Relaxed surfaces of ScAl7N8 (Cm)

Miller indices refer to the conventional cell with roughly a = 10.1 Å, b = 6.4 Å, c = 7.5 Å, beta = 132.5°. A slab's termination, or an adsorbate's site, needn't be the most stable one. Unless it was free, the lattice is the bulk crystal's, which may come from another functional.

A (001) slab (14 Al, 16 N and 2 Sc atoms), relaxed in r2SCAN with the first 16 atoms held:
32
Lattice="5.9309 0 0 -2.5624 5.3488 0 0 0 24.0453" pbc="T T F"
Al 0.823 1.371 10.2
N -0.795 2.385 10.209
Al 2.487 4.014 10.2
N 0.874 5.035 10.209
N 2.21 2.343 11
Al 3.805 1.339 11.093
Al -0.503 4.052 11.11
N -2.125 5.074 11.114
Sc 1.682 2.676 12.932
N -0.068 3.778 12.934
Al 5.895 0.023 12.962
N 4.241 1.064 12.95
Al 2.913 0.016 13.879
N 1.277 0.956 13.92
Al 4.613 2.715 13.879
N 3.058 3.784 13.92
Sc -2.519 5.322 7.285
N 4.348 0.997 7.56
N -0.024 3.75 7.566
Al 1.474 2.807 7.845
Al 2.984 0.044 8.358
N 1.372 1.076 8.391
Al 4.618 2.638 8.358
N 2.991 3.647 8.391
N -0.783 2.363 15.71
N 0.899 5.034 15.71
Al 0.83 1.319 15.779
Al 2.537 4.03 15.779
Al 3.667 1.426 16.309
Al -0.584 4.103 16.327
N 2.181 2.362 16.47
N -2.065 5.036 16.567

A (31-1) slab (56 Al, 64 N and 8 Sc atoms), relaxed in r2SCAN with the first 48 atoms held:
128
Lattice="9.752 0 0 -2.0559 12.4869 0 0 0 26.3248" pbc="T T F"
N 1.936 0.299 11.255
N 1.296 3.412 11.262
N 0.908 6.542 11.255
N 0.268 9.655 11.262
N 6.212 1.014 11.532
Al 4.861 2.366 11.495
N 5.664 4.122 11.497
Al 4.355 5.537 11.538
N 5.184 7.257 11.532
Al 3.833 8.61 11.495
N 4.636 10.365 11.497
Al 3.327 11.78 11.538
Sc 0.002 0.002 11.776
Al 9.215 3.102 11.752
Sc -1.026 6.245 11.776
Al 8.187 9.345 11.752
N 8.989 1.573 12.809
N 8.494 4.494 12.765
N 7.961 7.816 12.809
N 7.466 10.737 12.765
Al 2.832 0.447 12.909
N 3.568 2.191 12.866
Al 2.279 3.579 12.9
Al 1.804 6.691 12.909
N 2.54 8.435 12.866
Al 1.251 9.823 12.9
N 3.117 5.302 12.973
N 2.089 11.546 12.973
Al 7.191 1.188 13.163
Al 6.674 4.281 13.162
Al 6.163 7.431 13.163
Al 5.646 10.524 13.162
N 6.563 2.668 14.111
N 5.922 5.781 14.118
N 5.535 8.911 14.111
N 4.894 12.024 14.118
N 1.567 0.247 14.353
Al 0.257 1.662 14.394
N 1.087 3.382 14.388
Al -0.264 4.735 14.351
N 0.539 6.491 14.353
Al -0.771 7.906 14.394
N 0.059 9.626 14.388
Al -1.292 10.979 14.351
Sc 4.629 2.371 14.632
Al 4.089 5.471 14.608
Sc 3.601 8.614 14.632
Al 3.061 11.714 14.608
Al 6.439 5.888 8.107
Al 5.411 12.131 8.107
N 5.928 4.208 8.405
N 4.9 10.451 8.405
N 6.418 1.031 8.483
N 5.39 7.275 8.483
Sc 4.053 3.837 8.664
Sc 3.025 10.08 8.664
Al 0.478 0.071 8.783
N 1.029 1.776 8.782
N 0.515 4.875 8.757
Al -0.55 6.314 8.783
N 0.001 8.019 8.782
N -0.513 11.119 8.757
Al -0.035 3.194 9.007
Al -1.063 9.438 9.007
Al 4.838 0.757 9.225
Al 3.81 7.001 9.225
N 7.596 6.055 9.813
N 6.568 12.299 9.813
N 3.895 2.172 9.859
N 3.355 5.369 9.889
N 2.867 8.416 9.859
N 2.327 11.613 9.889
Al 6.859 4.232 10.029
Al 5.831 10.475 10.029
Al 7.401 1.307 10.05
N 8.241 2.96 10.126
Al 6.373 7.55 10.05
N 7.213 9.204 10.126
Al 2.085 1.918 10.325
Al 1.551 5.066 10.301
Al 1.057 8.162 10.325
Al 0.523 11.309 10.301
N 4.292 0.579 15.559
N 3.82 3.981 15.64
N 3.264 6.822 15.559
N 2.792 10.224 15.64
N 8.792 1.377 15.731
N 8.212 4.527 15.742
N 7.764 7.62 15.731
N 7.184 10.77 15.742
Al 7.468 2.786 15.828
Al 6.955 5.92 15.754
Al 6.44 9.029 15.828
Al 5.927 12.163 15.754
Al 2.505 0.348 16.039
Al 2.034 3.593 16.04
Al 1.477 6.592 16.039
Al 1.006 9.837 16.04
N 5.959 2.608 16.899
N 4.931 8.851 16.899
N 1.839 1.919 16.958
N 1.26 4.992 17.042
N 0.811 8.162 16.958
N 0.232 11.235 17.042
Al 5.297 0.907 17.137
Al 4.269 7.15 17.137
Al 4.921 4.095 17.273
N 5.696 5.907 17.257
Al 3.893 10.338 17.273
N 4.668 12.15 17.257
Al 0.071 1.511 17.376
Al -0.957 7.754 17.376
Sc -0.735 4.511 17.738
Sc -1.763 10.754 17.738
N 8.454 2.531 18.214
N 7.426 8.775 18.214
Al 3.092 2.146 18.347
Al 2.064 8.39 18.347
N 9.447 0.021 18.428
Al 7.81 0.767 18.394
Al 2.542 5.247 18.357
N 8.419 6.265 18.428
Al 6.782 7.01 18.394
Al 1.514 11.491 18.357
N 4.096 0.695 18.542
N 3.068 6.938 18.542
N 3.604 3.835 18.581
N 2.576 10.079 18.581

A (010) slab (28 Al, 32 N and 4 Sc atoms), relaxed in r2SCAN with the first 32 atoms held:
64
Lattice="7.4259 0 0 -0.6548 7.4092 0 0 0 26.0527" pbc="T T F"
N 6.437 1.616 10.611
N 1.995 2.182 10.611
Al 0.302 3.034 10.611
Sc 3.389 3.711 10.611
N 2.383 5.474 10.611
N 5.443 5.93 10.611
Al 3.723 6.803 10.611
Al 6.769 7.365 10.611
N 0.465 7.172 12.1
N 4.11 0.41 12.205
Al 2.361 1.182 12.176
Al 5.391 1.825 12.21
N 0.07 4.114 12.176
Al 5.747 4.887 12.206
Al 1.351 5.53 12.172
N 4.505 3.467 12.282
Sc 0.003 0.006 13.771
N 6.424 1.769 13.771
N 2.057 2.226 13.771
Al 0.338 3.098 13.771
Al 3.384 3.661 13.771
N 2.397 5.32 13.771
N 5.381 5.887 13.771
Al 3.688 6.738 13.771
N 4.11 0.41 15.337
Al 5.391 1.825 15.333
N 4.505 3.467 15.261
Al 5.747 4.887 15.337
Al 2.361 1.182 15.366
N 0.07 4.114 15.366
Al 1.351 5.53 15.37
N 0.465 7.172 15.442
Sc -0.558 7.399 7.232
N 6.517 1.683 7.474
N 2.066 2.266 7.522
N 2.448 5.35 7.537
N 5.476 6.012 7.497
Al 3.176 3.687 7.645
Al 0.379 2.884 7.731
Al 3.788 6.547 7.731
Al 5.419 1.8 8.947
N 4.534 3.471 8.871
N 4.1 0.426 9.026
Al 2.349 1.166 9.026
Al 5.775 4.922 8.962
Al 1.339 5.561 9.034
N 0.073 4.131 9.061
N 0.422 7.182 9.053
N 6.467 1.62 16.921
N 2.012 2.185 16.933
Al 0.337 3.032 16.944
N 2.406 5.496 16.937
N 5.453 5.94 16.94
Al 3.748 6.81 16.946
Sc 3.42 3.722 17.045
Al 6.759 7.384 16.989
Al 2.381 0.97 18.276
Al 5.26 1.837 18.337
Al 5.89 4.73 18.322
Al 1.154 5.612 18.272
N 4.105 0.481 18.422
N 0.156 4.152 18.407
N 0.386 7.215 18.516
N 4.652 3.492 18.64

A (31-1) slab (28 Al, 32 N and 4 Sc atoms), relaxed in r2SCAN with the first 28 atoms held:
64
Lattice="6.3275 0 0 1.5843 9.6224 0 0 0 25.336" pbc="T T F"
Al 3.166 2.83 10.442
N 4.745 3.876 10.407
Al 6.346 2.867 10.451
N 1.602 3.937 10.515
Al 3.188 7.281 10.704
Al 6.324 7.288 10.704
N 1.586 6.783 11.66
N 4.761 6.909 11.652
Al 1.612 0.509 11.892
Al 4.729 0.524 11.936
N 3.167 1.622 11.93
N 6.338 1.586 11.895
Al 1.594 4.924 12.149
Sc 4.74 4.953 12.174
N 6.43 4.439 13.162
N 3.066 4.453 13.207
Al 1.58 7.78 13.298
Al 4.76 7.817 13.307
N 3.159 8.826 13.264
N 6.344 8.887 13.371
Al 3.154 2.616 13.56
Al 6.345 2.609 13.56
N 4.743 2.111 14.516
N 1.591 2.236 14.508
Al 6.354 5.459 14.748
Al 3.143 5.474 14.792
N 4.752 6.536 14.751
N 1.581 6.572 14.786
N 3.971 4.215 7.519
N 2.39 4.196 7.571
N 1.59 8.365 7.617
N 4.773 8.431 7.734
Al 6.333 7.573 7.831
Al 3.191 7.615 7.863
Al 1.744 2.595 8.042
Al 4.64 2.655 8.128
N 6.364 2.178 8.605
N 3.185 1.732 8.839
Al 1.69 5.202 9.024
Al 4.66 5.217 8.975
N 6.338 6.13 9.021
Sc 6.327 0.072 9.138
N 3.177 6.31 9.164
Al 4.764 9.513 9.25
N 3.222 9.137 10.257
N 6.288 9.123 10.292
Al 4.749 0.22 15.008
Sc 1.583 0.251 15.099
N 4.888 9.332 16.088
N 7.776 9.345 16.092
Al 1.58 3.15 16.164
Al 4.736 3.142 16.154
N 3.173 4.198 16.216
N 6.313 4.17 16.178
Al 1.544 7.502 16.487
Al 4.774 7.465 16.469
N 6.323 6.924 17.338
N 3.174 7.023 17.258
Al 3.223 1.02 17.381
Al 6.277 1.023 17.378
N 1.585 1.742 17.407
N 4.753 1.94 17.605
Al 2.796 5.326 17.708
Sc 6.277 5.155 18.009

A (31-2) slab (28 Al, 32 N and 4 Sc atoms), relaxed in r2SCAN with the first 28 atoms held:
64
Lattice="6.3275 0 0 -1.5986 9.6295 0 0 0 25.4373" pbc="T T F"
Al 1.589 7.545 10.614
Al 4.725 7.542 10.621
N -0.013 8.623 10.608
N 3.163 8.559 10.716
Al 0.026 2.346 10.839
Al 3.143 2.378 10.872
N 1.581 1.872 11.847
N 4.752 1.857 11.799
Al 3.165 5.234 12.031
Sc -0.016 5.242 12.068
N 1.674 6.356 12.061
N 4.637 6.39 12.094
Al -0.019 9.626 12.243
Al 3.162 9.617 12.279
N 1.561 9.118 13.158
N 4.745 9.186 13.261
Al 1.568 2.869 13.475
Al 4.759 2.872 13.468
N 3.157 3.95 13.462
N 0.005 3.886 13.57
Al 1.598 7.302 13.693
Al 4.715 7.334 13.726
N -0.004 6.813 14.653
N 3.152 6.828 14.701
Al 0.008 0.56 14.885
Sc 3.154 0.569 14.922
N 1.48 1.716 14.948
N 4.845 1.683 14.915
N 2.281 8.693 7.602
N 0.724 8.761 7.714
N 4.756 3.579 7.832
N 1.611 3.685 7.798
Al 3.151 2.831 7.99
Al 0.052 2.86 8.082
Al 2.991 7.133 8.216
Al 0.066 7.183 8.285
N 4.699 6.617 8.866
Al 1.705 0.283 9.106
Sc 4.697 0.279 9.054
N 0.16 1.335 9.143
N 1.536 6.418 9.073
N 3.093 1.487 9.252
Al 4.723 4.668 9.322
Al 1.607 4.617 9.394
N -0.018 4.138 10.249
N 3.188 4.244 10.394
Al 3.176 4.951 15.125
Al -0.02 4.943 15.162
N 4.73 4.442 16.045
N 1.589 4.487 16.085
Al -0.034 7.772 16.374
Al 3.198 7.753 16.408
N 4.758 8.916 16.366
Al 4.764 2.635 16.537
N 1.567 8.77 16.504
Al 1.555 2.643 16.595
N 3.158 2.076 17.341
N -0.005 2.217 17.499
Al 1.586 5.73 17.45
N -0.01 6.481 17.693
N 3.179 6.468 17.732
Al 3.519 0.386 17.837
Al 6.016 0.475 17.804
Sc 4.754 5.316 17.94

A (30-2) slab (49 Al, 56 N and 7 Sc atoms), relaxed in r2SCAN with the first 40 atoms held:
112
Lattice="6.3211 0 0 0 17.2016 0 0 0 26.1655" pbc="T T F"
N 0 4.376 11.103
N 3.161 4.37 11.178
N 0 13.836 11.443
N 3.161 13.696 11.51
Sc 3.161 15.726 11.48
Al 0 15.767 11.45
Al 0 7.989 11.74
Al 3.161 8.027 11.676
N 1.595 6.977 12.024
N 4.726 6.977 12.024
Al 1.561 1.165 12.248
Al 4.76 1.165 12.248
N 1.49 16.503 12.318
N 4.832 16.503 12.318
Al 1.595 10.667 12.509
Al 4.726 10.667 12.509
N 3.161 9.62 12.702
N 0 9.614 12.778
N 3.161 1.877 13.042
Al 3.161 3.808 13.05
N 0 1.738 13.109
Sc 0 3.767 13.079
Al 3.161 13.232 13.339
Al 0 13.27 13.275
N 1.566 12.22 13.624
N 4.755 12.22 13.624
Al 1.599 6.408 13.847
Al 4.722 6.408 13.847
N 1.671 4.544 13.918
N 4.65 4.544 13.918
Al 1.565 15.91 14.109
Al 4.756 15.91 14.109
N 0 14.863 14.301
N 3.161 14.857 14.377
N 0 7.12 14.641
Al 0 9.051 14.649
N 3.161 6.981 14.708
Sc 3.161 9.011 14.679
Al 0 1.274 14.938
Al 3.161 1.311 14.875
Al 5.395 2.415 7.734
N 6.08 0.766 7.899
N 6.311 11.303 7.95
Sc 3.006 4.771 8.134
N 3.154 11.174 8.068
Al 1.6 12.024 8.059
Al 4.704 12.032 8.06
N 3.689 2.972 8.221
N 0.36 3.512 8.332
Al 3.143 14.746 8.738
N 1.61 13.731 8.808
N 4.69 13.74 8.814
Al 6.299 5.117 8.883
Al 6.315 14.563 9.008
Al 1.276 0.281 9.072
N 4.657 5.891 9.082
Al 4.886 0.165 9.2
N 1.566 5.96 9.165
N 3.11 16.488 9.19
Al 4.688 7.654 9.348
Al 1.59 7.707 9.36
N 0.001 16.187 9.693
N 6.289 8.357 9.833
N 3.154 8.572 9.805
Sc 6.31 10.417 9.798
Al 3.157 10.504 9.822
Al 3.278 2.6 10.051
Al 0.137 2.707 10.086
N 1.652 1.667 10.37
N 4.858 1.672 10.436
N 1.644 11.23 10.643
N 4.666 11.234 10.645
Al 1.604 13.065 10.784
Al 4.714 13.067 10.785
Al 1.624 5.374 11.011
Al 4.688 5.357 11.002
N 1.617 0.312 15.109
N 4.721 0.307 15.118
N 1.48 9.84 15.388
N 4.836 9.839 15.388
Al 1.553 11.678 15.495
Al 4.766 11.679 15.496
Al 1.584 3.976 15.723
Al 4.655 3.991 15.689
N 6.302 2.969 15.868
N 3.133 2.973 15.978
N 3.159 12.418 16.209
N 0 12.338 16.274
Al 3.187 14.343 16.265
Sc 0.039 14.402 16.424
Al 6.286 6.759 16.46
Al 3.12 6.543 16.641
N 4.786 5.569 16.758
N 1.33 5.417 16.947
N 4.63 15.118 17.016
N 1.767 15.158 17.008
Al 1.718 16.984 17.038
Al 4.724 16.932 17.056
N 3.136 8.225 17.266
Al 4.724 9.145 17.336
Al 1.56 9.152 17.339
N 6.304 8.238 17.43
N 0.07 0.395 17.556
Al 6.139 2.099 17.568
N 3.252 0.669 17.726
Al 6.022 4.743 17.851
Al 6.31 11.438 17.892
Al 3.151 11.524 17.874
Sc 3.337 2.522 18.099
N 1.591 10.785 18.243
N 4.708 10.78 18.239
N 5.292 3.278 18.588

A (40-1) slab (35 Al, 40 N and 5 Sc atoms), relaxed in r2SCAN with the first 30 atoms held:
80
Lattice="6.3211 0 0 -3.1606 12.0499 0 0 0 26.3151" pbc="T T F"
Al -1.599 9.552 11.277
Al 1.599 9.552 11.277
N 0 10.612 11.399
N 3.161 10.552 11.541
N 1.566 3.785 11.819
N 4.755 3.785 11.819
Al 1.595 1.883 12.016
Al 4.726 1.883 12.016
Al 3.161 7.078 12.406
Sc 0 7.067 12.455
N -1.671 8.205 12.567
N 1.671 8.205 12.567
N 3.161 1.228 12.855
N 0 1.273 12.916
Al 0 11.405 13.145
Al 3.161 11.419 13.217
Al 1.561 4.569 13.56
Al 4.76 4.569 13.56
N 3.161 5.629 13.682
N 0 5.569 13.824
N -1.566 10.851 14.102
N 1.566 10.851 14.102
Al -1.595 8.949 14.299
Al 1.595 8.949 14.299
Al 0 2.095 14.689
Sc 3.161 2.084 14.738
N 1.49 3.221 14.85
N 4.832 3.221 14.85
N 3.161 8.294 15.138
N 0 8.34 15.199
Sc 3.179 4.999 7.584
Al 4.646 0.037 7.777
N 1.585 6.015 8.024
N -1.571 6.052 8.013
N 2.981 11.166 8.265
Al -0.003 5.274 8.392
N 0.027 11.27 8.475
Al 3.115 9.497 8.813
Al 4.727 2.479 8.944
Al -0.01 9.578 8.962
N -0.005 3.534 9.147
N 3.202 3.574 9.153
Al 1.623 2.718 9.35
N 1.565 8.73 9.518
N -1.615 8.783 9.495
Al 1.643 6.845 9.669
Al -1.648 6.874 9.658
Sc 0.047 0.014 10.089
Al 3.164 0.059 10.129
N 1.699 1.198 10.289
N 4.68 1.162 10.277
N -0.009 6.174 10.441
N 3.166 6.302 10.667
Al -0.027 4.343 10.949
Al 3.2 4.422 10.923
Al 3.16 6.437 15.443
Al 0 6.452 15.508
Al -1.621 11.609 15.847
Al 1.621 11.609 15.847
N 0 0.62 15.903
N 3.16 0.503 16.091
N 1.58 5.852 16.322
N 4.741 5.852 16.321
Al 1.543 3.977 16.612
Al 4.778 3.977 16.611
Al 0 9.064 16.962
N -1.381 10.292 17.162
N 1.381 10.292 17.162
N 3.161 3.554 17.321
Sc 3.161 9.269 17.276
N 0 3.267 17.361
Al 0 1.412 17.721
Al -1.586 6.805 17.908
Al 1.586 6.805 17.909
Al 0 11.547 17.881
Al 3.161 1.965 18.047
N 0 7.599 18.11
N 1.729 0.846 18.316
N 4.592 0.846 18.316
N 3.161 7.513 18.328

A (51-2) slab (42 Al, 48 N and 6 Sc atoms), relaxed in r2SCAN with the first 34 atoms held:
96
Lattice="6.3275 0 0 -1.5731 14.5773 0 0 0 25.5328" pbc="T T F"
N 4.772 8.766 10.542
Al 4.782 5.135 11.221
Al 1.572 5.141 11.266
N 3.181 6.19 11.434
Al 0.03 12.008 11.382
Al 3.166 12.015 11.384
N 0.116 13.881 11.351
N 3.079 13.886 11.397
N 0.009 6.219 11.476
Al 3.166 2.554 12.139
Al 0.019 2.588 12.154
N 4.756 11.333 12.222
N 1.604 11.458 12.239
N 4.745 3.587 12.31
Al 4.764 9.414 12.338
N 1.602 3.625 12.427
Sc 1.583 9.437 12.368
Al 0.039 14.571 13.106
Al 4.729 0 13.152
N 3.273 8.739 13.236
N 0.01 1.049 13.319
Al -0.004 6.874 13.269
Al 3.188 6.867 13.267
N -0.092 8.745 13.282
N 3.167 1.077 13.361
Al 1.603 12.024 14.04
Al 4.75 11.99 14.024
N 1.586 6.191 14.107
N 4.761 6.316 14.125
Al 1.594 4.273 14.223
N 0.002 13.022 14.195
Sc 4.74 4.296 14.253
N 3.187 13.061 14.312
Al 3.197 9.429 14.991
N 1.591 9.738 7.504
N 4.8 9.73 7.583
Al 0.016 1.049 7.777
N 1.603 1.86 7.772
N 4.76 1.861 7.798
Al 3.181 1.051 7.928
Al 4.785 8.022 7.896
Al 1.607 8.086 8.108
Sc 3.181 5.107 8.325
N 0.007 7.07 8.448
N 3.218 7.098 8.402
N 4.768 13.868 8.457
Al 3.192 12.925 8.642
N 1.61 13.885 8.612
Al 0.02 12.935 8.671
Al 0.023 5.34 8.954
Al 1.605 10.391 9.179
Al 4.77 10.332 9.272
N 1.566 4.516 9.421
N 4.803 4.515 9.392
Al 1.58 2.635 9.476
Al 4.781 2.638 9.508
N 0.021 11.399 9.601
N 3.191 11.403 9.594
N 3.169 1.902 10.273
N 0.029 2.077 10.311
Al 3.223 7.704 10.33
N 1.615 8.696 10.275
Al -0.002 7.77 10.363
Al 3.179 0.019 10.572
Sc 0 0.078 10.62
N 0.107 3.552 15.04
N 3.061 3.558 15.067
Al -0.009 9.487 15.062
N 1.61 10.431 15.062
Al 0.024 1.71 15.208
Al 3.15 1.714 15.211
N 4.737 10.483 15.157
Al 1.576 6.778 15.914
Al 4.73 6.813 15.916
N 4.753 1.013 15.982
N 1.585 1.104 16.011
N 0.004 7.859 16.095
N 3.145 7.851 16.08
Al 3.188 13.642 16.162
Sc 0.012 13.624 16.278
N 4.744 5.259 16.837
Al 3.141 4.355 16.937
N 1.724 12.872 16.9
Al 0.029 4.373 16.953
N 1.592 5.358 17.029
Al 1.661 11.07 17.026
N 4.637 12.925 16.983
Al 4.693 11.114 17.059
Al 4.752 2.028 17.582
Al 1.584 2.076 17.592
N 0.026 10.371 17.595
Al -0.28 8.647 17.717
N 3.184 10.225 17.718
N -0.006 2.776 17.923
N 3.179 2.765 17.926
Sc 3.034 8.385 18.043

A (40-3) slab (35 Al, 40 N and 5 Sc atoms), relaxed in r2SCAN with the first 32 atoms held:
80
Lattice="6.3211 0 0 -3.1606 12.0649 0 0 0 25.8429" pbc="T T F"
N 0 7.95 10.837
N 3.161 8.097 10.789
Sc 0 9.965 11.077
Al 3.161 10.01 11.052
Al 1.565 4.815 11.426
Al 4.756 4.815 11.426
N 0 3.751 11.478
N 3.161 3.735 11.552
N -1.671 10.625 12.01
N 1.671 10.625 12.01
Al 1.561 0.416 12.188
Al 4.76 0.416 12.188
Al 3.161 7.293 12.53
Al 0 7.247 12.588
N -1.595 6.207 12.737
N 1.595 6.207 12.737
N 0 0.87 13.117
N 3.161 1.017 13.069
Al 3.161 2.93 13.333
Sc 0 2.885 13.357
Al -1.595 9.8 13.706
Al 1.595 9.8 13.706
N 0 8.72 13.833
N 3.161 8.736 13.758
N 1.671 3.545 14.291
N 4.65 3.545 14.291
Al 1.599 5.401 14.468
Al 4.722 5.401 14.468
Al 3.161 0.213 14.811
Al 0 0.167 14.868
N -1.566 11.192 15.017
N 1.566 11.192 15.017
N 0.781 0.677 7.518
N 5.54 0.677 7.518
Al 1.468 2.301 7.872
Al 4.853 2.301 7.872
Al 0 9.262 8.211
N -1.565 8.391 8.263
N 1.565 8.391 8.263
N 3.161 2.875 8.41
Al 3.161 9.185 8.389
N 0 3.212 8.55
Sc 3.161 4.988 8.573
N 0 10.956 9.023
Al -1.681 11.844 9.027
Al 1.681 11.844 9.027
Al 0 4.883 9.208
N 3.161 10.751 9.357
N 1.576 5.614 9.675
N 4.745 5.614 9.675
Al -1.565 7.505 9.903
Al 1.565 7.505 9.903
Al 0 2.236 10.342
N 1.574 1.222 10.405
N 4.747 1.222 10.405
Al 3.161 2.242 10.368
N 3.161 5.902 15.314
N 0 6.037 15.318
Al 0 7.936 15.621
Sc 3.161 7.894 15.753
N 0 1.704 15.987
Al 1.611 2.779 16.005
Al 4.71 2.779 16.005
N 3.161 1.659 16.064
N -1.437 8.625 16.626
N 1.437 8.625 16.626
Al -1.525 10.496 16.825
Al 1.525 10.496 16.825
Al 3.161 5.088 17.147
N 1.589 4.117 17.216
N 4.732 4.117 17.216
Al 0 5.054 17.256
N 3.161 11.112 17.492
Al 0 0.817 17.629
N 0 11.214 17.626
Sc 3.161 1.01 18.009
Al -1.515 7.418 18.037
Al 1.515 7.418 18.037
N 3.161 6.743 18.067
N 0 6.567 18.372

A (51-3) slab (42 Al, 48 N and 6 Sc atoms), relaxed in r2SCAN with the first 35 atoms held:
96
Lattice="6.3275 0 0 1.5587 14.585 0 0 0 25.5464" pbc="T T F"
N 1.481 6.265 10.559
Al 1.603 2.546 11.219
Al 4.739 2.542 11.224
Al 3.153 9.409 11.338
N 3.154 11.326 11.317
N 6.325 11.321 11.267
N 6.329 3.605 11.423
Al 6.333 9.393 11.372
N 3.177 3.52 11.517
N 4.732 8.732 12.136
Al 3.18 0.002 12.155
Sc 6.326 0.003 12.193
Al 4.77 6.847 12.306
Al 1.559 6.871 12.345
N 1.589 8.779 12.25
N 1.689 1.097 12.405
N 4.652 1.123 12.444
Al 3.141 11.985 13.109
Al 6.332 11.989 13.103
Al 6.323 4.268 13.223
N 3.168 6.179 13.151
N 6.324 6.184 13.201
Al 3.176 4.252 13.257
N 4.73 13.048 13.307
N 1.578 12.964 13.401
N 1.575 3.59 14.021
Al 1.581 9.445 14.04
N 4.76 3.637 14.135
Sc 4.727 9.446 14.078
Al 1.612 1.705 14.19
Al 4.729 1.73 14.229
N 6.418 10.54 14.289
N 3.053 10.566 14.328
Al 3.175 6.847 14.987
Al 6.311 6.843 14.993
N 1.537 7.165 7.584
N 4.824 7.206 7.587
N 3.178 13.803 7.713
N 6.302 13.773 7.703
Al 1.583 5.441 7.839
Al 4.732 12.949 7.759
Al 4.775 5.481 7.874
Al 1.583 13.018 7.938
Sc 6.334 9.924 8.059
N 3.18 4.461 8.272
N 6.342 4.502 8.425
N 4.738 11.248 8.542
N 1.59 11.242 8.552
Al 3.164 10.361 8.729
Al 3.178 2.716 8.809
Al 6.337 2.749 8.92
Al 1.574 7.734 9.295
Al 4.761 7.769 9.306
N 1.599 1.93 9.358
N 4.752 1.92 9.356
Al 6.287 14.548 9.384
Al 3.189 14.555 9.402
N 3.153 8.772 9.588
N 6.348 8.776 9.624
N 1.571 13.833 10.103
N 4.744 13.918 10.299
Sc 3.164 5.226 10.412
Al 6.338 5.209 10.361
N 4.857 6.262 10.487
Al 1.548 11.938 10.465
Al 4.766 11.992 10.502
N 6.33 0.979 14.871
N 3.176 1 14.975
N 1.581 7.872 15.129
N 4.742 7.772 15.228
Al 1.544 13.691 15.191
Al 4.758 13.705 15.155
N 6.303 12.989 15.9
Al 4.754 4.206 15.974
N 3.163 13.059 15.952
Sc 1.577 4.145 16.051
Al 6.34 11.111 16.066
Al 3.129 11.164 16.141
N 3.253 5.351 16.179
N 6.24 5.36 16.207
N 4.74 10.465 16.693
Al 3.227 1.617 16.906
Al 6.286 1.621 16.883
N 4.759 2.641 16.865
N 1.561 10.503 16.853
N 1.589 2.452 16.974
Al 1.574 8.671 17.065
Al 4.737 8.69 17.078
Al 3.163 14.034 17.532
N 3.145 7.96 17.738
N 6.33 7.972 17.749
Al 3.447 6.24 17.758
Al 6.035 6.252 17.778
N 3.21 0.071 17.93
N 6.307 0.06 17.863
Sc 6.315 13.468 17.944

A (40-1) slab (35 Al, 40 N and 5 Sc atoms), relaxed in r2SCAN with the first 32 atoms held:
80
Lattice="6.3211 0 0 -3.1606 12.0499 0 0 0 25.9727" pbc="T T F"
Sc 0 7.067 10.911
Al 3.161 7.078 10.862
N -1.671 8.205 11.023
N 1.671 8.205 11.023
N 3.161 1.228 11.311
N 0 1.273 11.372
Al 0 11.405 11.601
Al 3.161 11.419 11.674
Al 1.561 4.569 12.016
Al 4.76 4.569 12.016
N 3.161 5.629 12.138
N 0 5.569 12.28
N -1.566 10.851 12.558
N 1.566 10.851 12.558
Al -1.595 8.949 12.755
Al 1.595 8.949 12.755
Al 0 2.095 13.145
Sc 3.161 2.084 13.194
N 1.49 3.221 13.306
N 4.832 3.221 13.306
N 3.161 8.294 13.594
N 0 8.34 13.655
Al 3.161 6.421 13.884
Al 0 6.435 13.957
Al -1.561 11.635 14.299
Al 1.561 11.635 14.299
N 0 0.645 14.421
N 3.161 0.585 14.563
N 1.595 5.868 14.841
N 4.726 5.868 14.841
Al 1.565 3.966 15.038
Al 4.756 3.966 15.038
N 0 3.392 7.651
N 3.161 3.435 7.694
Al 1.589 2.62 7.79
Al 4.733 2.62 7.79
N -1.758 8.911 8.024
N 1.758 8.911 8.024
Sc 3.161 11.639 8.306
Al -1.615 7.167 8.397
Al 1.615 7.167 8.397
N 1.573 0.976 8.679
N 4.748 0.976 8.679
N 0 6.295 8.888
Al 3.161 0.165 9.049
N 3.161 6.289 9.069
Al 0 4.395 9.214
Al 3.161 4.392 9.293
Al -1.604 9.578 9.723
Al 1.604 9.578 9.723
N 0 10.614 9.909
N 3.161 10.651 9.984
N 1.562 3.791 10.205
N 4.759 3.791 10.205
Al 1.525 1.885 10.499
Al 4.796 1.885 10.499
Al 0 9.193 15.395
Sc 3.161 9.156 15.594
N -1.487 10.269 15.551
N 1.487 10.269 15.551
N 0 3.296 15.833
N 3.161 3.321 15.833
Al 0 1.402 16.164
Al 3.161 1.425 16.282
Al -1.552 6.493 16.665
Al 1.552 6.493 16.665
N 0 7.668 16.735
N 1.553 0.917 17.036
N 4.768 0.917 17.036
N 3.161 7.482 16.954
Al -1.559 11.153 17.347
Al 1.559 11.153 17.347
Al 3.161 4.304 17.419
Sc 0 3.805 17.831
N 1.568 5.025 17.765
N 4.753 5.025 17.765
N 3.161 10.293 17.877
N 0 10.463 18.125
Al 0 8.726 18.237
Al 3.161 8.608 18.384
